Relaxed structures: amorphous Co88Y12

A learned potential made each cell by melting and quenching, and DFT then relaxed it at 0 K.

A cell of the glass, with its volume free (Co88Y12), relaxed in r2SCAN:
100
Lattice="10.932 0 0 0 10.932 0 0 0 10.932" pbc="T T T"
Co 2.316 3.05 0.076
Co 0.194 4.265 0.347
Co 2.321 0.751 0.587
Co 8.541 3.634 0.574
Co 6.38 10.744 0.589
Co 9.906 9.073 0.717
Y 0.655 7.025 0.874
Co 6.374 4.552 1.208
Co 7.64 8.809 1.311
Co 2.516 9.432 1.328
Co 0.284 10.88 1.39
Co 4.958 8.584 1.454
Co 8.698 0.086 1.561
Co 4.25 5.684 1.585
Co 4.37 0.046 1.793
Co 1.02 2.362 1.918
Co 1.992 4.807 1.868
Co 6.564 6.859 1.977
Co 9.627 2.34 2.089
Co 10.319 4.745 2.415
Co 2.882 7.328 2.355
Y 3.72 2.773 2.53
Y 6.819 2.071 2.675
Co 8.096 4.885 2.811
Co 9.261 7.185 2.874
Co 2.138 0.324 3.008
Co 9.605 9.467 3.033
Co 1.006 8.932 3.086
Co 3.642 9.382 3.439
Co 10.831 0.886 3.466
Co 5.609 4.938 3.473
Co 0.887 6.308 3.525
Co 4.916 7.326 3.603
Y 6.627 9.665 3.625
Co 3.236 5.374 3.852
Co 8.702 0.615 4.151
Co 7.307 6.658 4.192
Co 8.981 3.001 4.276
Co 3.985 0.617 4.482
Y 0.779 3.531 4.459
Co 2.716 7.563 4.665
Co 9.843 5.692 4.865
Co 7.232 4.345 5.048
Co 10.536 10.114 5.012
Co 1.516 0.995 5.229
Co 0.427 7.876 5.217
Co 9.08 7.998 5.229
Co 2.01 9.763 5.16
Co 1.625 5.773 5.803
Co 10.027 1.418 6.002
Y 3.916 3.133 6.068
Y 4.965 6.192 6.097
Co 6.925 8.251 6.086
Co 8.496 10.049 6.107
Y 6.889 1.412 6.183
Y 4.442 9.474 6.316
Co 8.081 6.124 6.355
Co 9.034 3.53 6.637
Co 2.345 7.659 6.991
Co 2.724 0.736 7.144
Co 1.193 2.457 7.145
Co 0.016 4.62 7.188
Co 10.601 6.967 7.188
Co 6.806 4.348 7.384
Y 0.493 9.905 7.57
Co 4.786 0.879 7.905
Co 8.565 8.192 7.868
Co 2.363 5.292 7.957
Co 8.663 0.107 8.16
Co 6.604 9.43 8.176
Co 10.23 1.841 8.421
Co 8.872 5.71 8.367
Co 6.574 6.819 8.417
Co 7.905 2.568 8.553
Co 4.713 4.962 8.601
Co 4.107 7.215 8.686
Co 5.572 2.795 8.753
Co 3.228 2.975 8.802
Co 0.986 3.578 9.15
Co 1.714 7.571 9.156
Co 6.608 0.573 9.306
Co 1.643 1.164 9.276
Co 0.226 5.794 9.269
Co 10.259 8.124 9.41
Co 9.581 3.869 9.49
Co 6.955 4.551 9.732
Y 3.877 9.972 9.656
Co 8.246 9.657 10.036
Co 10.332 10.795 9.984
Co 2.685 5.355 10.323
Co 6.149 8.391 10.298
Co 1.199 9.501 10.416
Co 8.569 1.357 10.534
Co 5.407 6.217 10.564
Co 4.573 3.9 10.727
Co 4.451 1.515 10.77
Co 10.886 1.964 10.816
Co 6.566 2.474 10.851
Y 8.497 6.492 10.928
Co 3.408 7.561 10.927

A cell of the glass, with its volume free (Co88Y12), relaxed in r2SCAN:
100
Lattice="10.9276 0 0 0 10.9276 0 0 0 10.9276" pbc="T T T"
Co 7.91 0.853 0.076
Co 3.617 9.507 0.133
Co 1.097 0.808 0.237
Co 1.144 5.859 0.152
Co 8.041 3.243 0.349
Co 10.154 4.332 0.341
Co 7.461 9.384 0.284
Co 5.417 8.131 0.354
Co 3.222 6.993 0.524
Co 9.821 10.541 0.631
Y 7.712 6.237 0.667
Y 0.944 8.754 0.908
Co 5.671 10.836 1.114
Co 5.919 4.047 1.431
Co 3.356 4.514 1.565
Co 4.517 2.038 1.801
Co 10.364 6.252 1.849
Co 2.226 2.248 1.863
Co 0.96 4.258 2.006
Co 9.151 8.449 1.957
Co 3.389 10.773 2.009
Y 9.923 2.111 2.1
Co 4.859 6.323 2.057
Co 8.041 10.664 2.13
Co 7.019 1.97 2.177
Co 1.027 0.341 2.436
Co 3.555 8.292 2.449
Co 1.798 6.364 2.495
Co 8.014 4.318 2.772
Y 6.437 8.652 2.96
Co 10.175 10.077 3.213
Co 5.638 0.464 3.557
Co 6.365 5.782 3.608
Co 8.642 6.708 3.56
Co 1.705 9.612 3.726
Co 3.106 1.273 3.846
Co 10.798 7.792 3.764
Co 2.404 3.583 3.855
Co 3.615 5.615 3.89
Co 8.045 0.59 4.098
Y 5.364 3.234 4.21
Co 3.995 9.8 4.235
Co 8.25 2.817 4.527
Y 10.737 4.898 4.501
Co 2.22 7.51 4.515
Co 4.642 7.471 4.864
Co 8.687 9.43 4.965
Y 10.669 1.273 5.102
Co 7.861 5.021 5.276
Co 7.071 7.361 5.342
Co 2.218 0.055 5.522
Co 0.296 9.351 5.58
Co 5.83 9.496 5.664
Co 4.475 0.7 5.813
Co 9.351 7.288 5.79
Co 2.333 2.442 5.92
Co 5.525 5.471 5.948
Co 0.637 7.25 6.353
Y 7.209 0.928 6.565
Y 2.626 5.33 6.579
Co 4.444 3.01 6.733
Co 9.012 3.373 6.727
Y 3.167 8.904 6.911
Co 6.694 3.626 7.111
Co 9.661 10.147 7.1
Co 0.426 3.07 7.181
Co 5.564 7.503 7.185
Co 7.619 8.906 7.156
Co 10.354 5.371 7.268
Co 0.966 0.188 7.357
Co 3.247 1.007 7.816
Co 9.814 1.459 7.997
Y 7.657 5.968 7.969
Co 9.633 7.91 8.102
Co 0.733 8.947 8.178
Co 4.832 4.908 8.302
Co 2.866 3.236 8.57
Co 0.932 6.662 8.619
Co 5.203 2.33 8.692
Co 1.2 1.758 9.03
Co 7.707 2.056 9.024
Co 9.123 3.922 9.104
Co 0.621 4.352 9.072
Y 5.421 10.423 9.116
Co 8.384 10.357 9.106
Co 4.643 7.317 9.222
Co 6.974 8.208 9.289
Co 2.203 10.416 9.411
Co 10.672 10.632 9.428
Co 2.5 8.036 9.529
Co 2.887 5.397 9.64
Co 6.505 4.028 9.763
Co 9.994 6.196 9.838
Co 10.068 2.01 10.28
Co 9.366 8.397 10.372
Co 3.483 1.174 10.618
Co 4.122 3.478 10.568
Co 5.063 5.645 10.732
Co 1.602 3.297 10.843
Co 5.907 1.971 10.893

A cell of the glass, with its volume free (Co88Y12), relaxed in r2SCAN:
100
Lattice="10.9258 0 0 0 10.9258 0 0 0 10.9258" pbc="T T T"
Co 7.485 0.575 0.028
Co 10.158 6.07 0.007
Co 5.207 10.919 0.038
Co 7.985 7.183 0.307
Co 0.618 0.059 0.357
Co 10.027 3.69 0.628
Co 5.656 7.264 0.649
Co 6.253 4.943 0.727
Co 1.138 7.173 0.72
Co 4.021 8.932 0.676
Co 7.793 2.972 1.015
Co 8.897 9.808 1.03
Co 9.702 1.326 1.058
Co 2.811 0.094 1.212
Co 6.489 9.368 1.205
Y 1.532 2.882 1.542
Y 4.778 2.36 1.604
Y 3.493 5.883 1.718
Co 8.533 5.209 1.787
Co 0.28 9.126 1.861
Co 9.642 7.33 1.995
Co 2.525 8.896 2.365
Co 10.824 5.082 2.491
Co 4.696 10.49 2.463
Co 6.781 6.472 2.587
Y 7.337 0.795 2.845
Co 6.476 3.998 2.831
Co 1.105 0.282 2.902
Co 5.054 8.168 2.924
Co 7.866 8.622 2.891
Co 0.865 7.107 3.061
Co 9.732 10.51 3.063
Co 10.29 1.963 3.24
Co 8.717 3.601 3.427
Co 3.075 1.146 3.496
Co 1.854 5.184 4.13
Co 4.92 6.07 4.093
Co 2.886 7.391 4.146
Co 10.012 8.301 4.175
Co 9.191 6.024 4.314
Co 1.177 9.29 4.347
Co 1.353 2.448 4.386
Co 3.577 9.733 4.363
Co 6.077 9.644 4.477
Co 5.005 0.832 4.673
Co 10.768 4.157 4.735
Co 6.937 5.052 4.731
Co 7.087 7.444 4.769
Co 6.69 2.588 4.921
Y 4.014 3.569 4.931
Co 10.774 0.249 5.04
Co 8.443 9.781 4.967
Co 8.868 1.57 5.078
Co 0.664 6.844 5.467
Co 4.724 8.005 5.476
Co 8.647 3.895 5.791
Co 6.913 0.341 6.033
Co 3.042 6.159 6.096
Y 2.437 0.653 6.318
Co 2.495 8.601 6.26
Co 5.39 5.983 6.426
Co 9.461 7.662 6.377
Co 0.26 9.383 6.549
Co 1.479 4.514 6.598
Co 4.611 10.102 6.632
Co 7.86 5.989 6.681
Co 6.301 3.934 6.863
Co 10.174 5.354 6.878
Co 9.223 10.769 6.871
Co 5.248 1.73 6.958
Co 7.788 2.131 7.246
Y 10.594 2.269 7.27
Y 6.933 8.677 7.273
Co 4.026 3.556 7.79
Co 4.121 7.663 7.774
Co 8.37 4.241 8.15
Co 3.23 5.582 8.388
Y 0.938 7.168 8.441
Co 9.532 9.061 8.405
Co 7.794 0.316 8.614
Co 5.52 10.911 8.585
Co 3.149 9.51 8.705
Co 1.754 3.639 8.797
Co 8.961 6.74 8.83
Co 0.741 10.293 8.796
Y 6.026 6.016 9.113
Co 10.48 4.451 9.222
Y 3.007 1.237 9.607
Y 6.143 2.715 9.558
Co 8.897 2.384 9.747
Co 5.276 8.83 9.658
Co 9.68 0.048 9.862
Co 0.298 2.132 10.007
Co 7.672 9.145 9.957
Co 3.398 7.199 10.089
Co 3.732 4.235 10.264
Co 8.264 4.753 10.366
Co 1.486 5.148 10.568
Co 10.234 8.523 10.562
Co 1.868 9.138 10.645

A cell of the glass, with its volume free (Co88Y12), relaxed in r2SCAN:
100
Lattice="10.9126 0 0 0 10.9126 0 0 0 10.9126" pbc="T T T"
Co 0.244 6.067 0.162
Co 8.009 8.713 0.25
Co 10.541 8.658 0.184
Co 9.815 0.039 0.332
Co 3.368 2.349 0.347
Y 2.682 8.123 0.267
Co 5.393 0.84 0.444
Co 6.782 4.671 0.647
Co 5.634 9.548 0.72
Co 3.178 0.045 0.771
Co 0.839 1.641 1.225
Co 7.721 0.136 1.361
Co 5.988 7.22 1.402
Co 1.081 10.072 1.424
Co 6.315 2.57 1.639
Co 10.808 4.074 1.589
Co 8.505 3.769 1.707
Co 2.1 5.572 1.75
Y 8.892 6.545 1.998
Co 0.616 7.554 2.033
Co 9.206 1.759 2.155
Co 2.335 3.254 2.203
Co 9.662 9.267 2.4
Co 4.242 1.626 2.521
Co 7.151 9.014 2.508
Co 4.545 3.987 2.58
Co 4.225 6.344 2.827
Co 6.011 0.213 2.859
Co 6.594 5.101 2.868
Co 10.698 0.311 3.006
Y 4.017 9.279 2.954
Co 2.183 0.68 3.063
Co 0.529 2.589 3.391
Co 0.499 5.282 3.52
Co 1.203 9.333 3.659
Co 9.423 4.016 3.807
Co 2.156 7.092 3.792
Co 6.278 7.281 3.846
Co 8.285 10.818 3.813
Co 2.692 4.697 4.116
Y 6.933 2.443 4.269
Co 10.57 7.461 4.284
Co 8.352 8.361 4.442
Co 2.967 2.385 4.596
Co 4.52 0.579 4.724
Co 9.623 1.671 4.73
Co 8.174 5.88 4.751
Co 6.314 9.726 4.881
Co 10.152 9.894 4.963
Co 0.854 0.907 5.108
Y 5.189 5.058 5.391
Co 0.707 3.457 5.491
Co 2.517 10.448 5.46
Co 10.357 5.541 5.664
Co 1.147 8.522 5.814
Co 1.668 5.977 5.855
Y 3.899 7.976 5.96
Co 9.174 3.509 6.124
Co 6.861 7.647 6.166
Co 9.612 7.969 6.426
Co 6.343 0.527 6.494
Co 4.6 2.277 6.534
Co 2.808 3.833 6.491
Co 8.128 9.752 6.586
Co 8.497 1.199 6.779
Co 6.994 3.426 6.803
Co 2.23 1.58 7.026
Co 10.723 1.753 7.05
Co 0.082 10.319 7.133
Co 4.23 10.884 7.105
Y 8.382 5.733 7.574
Co 5.733 9.159 7.619
Co 3.143 5.687 7.786
Co 2.555 9.58 7.798
Co 4.938 4.131 8.043
Co 5.691 6.469 8.114
Y 0.366 4.07 8.323
Y 0.771 7.529 8.303
Co 6.278 2.083 8.367
Co 8.678 2.867 8.517
Co 7.755 8.168 8.482
Co 3.705 7.714 8.718
Co 3.003 3.237 8.922
Co 9.712 0.886 9.006
Co 9.67 9.438 8.982
Co 4.15 1.246 9.054
Co 6.913 4.274 9.234
Y 7.169 10.725 9.38
Y 1.395 0.504 9.598
Co 4.225 9.965 9.628
Co 2.075 5.667 9.79
Co 9.395 7.064 9.877
Co 5.688 8.091 9.899
Co 7.223 6.442 10.179
Co 5.396 2.904 10.307
Co 9.061 4.695 10.423
Co 7.794 2.299 10.706
Co 10.133 2.545 10.717
Y 4.373 5.335 10.774
Co 1.518 3.672 10.882
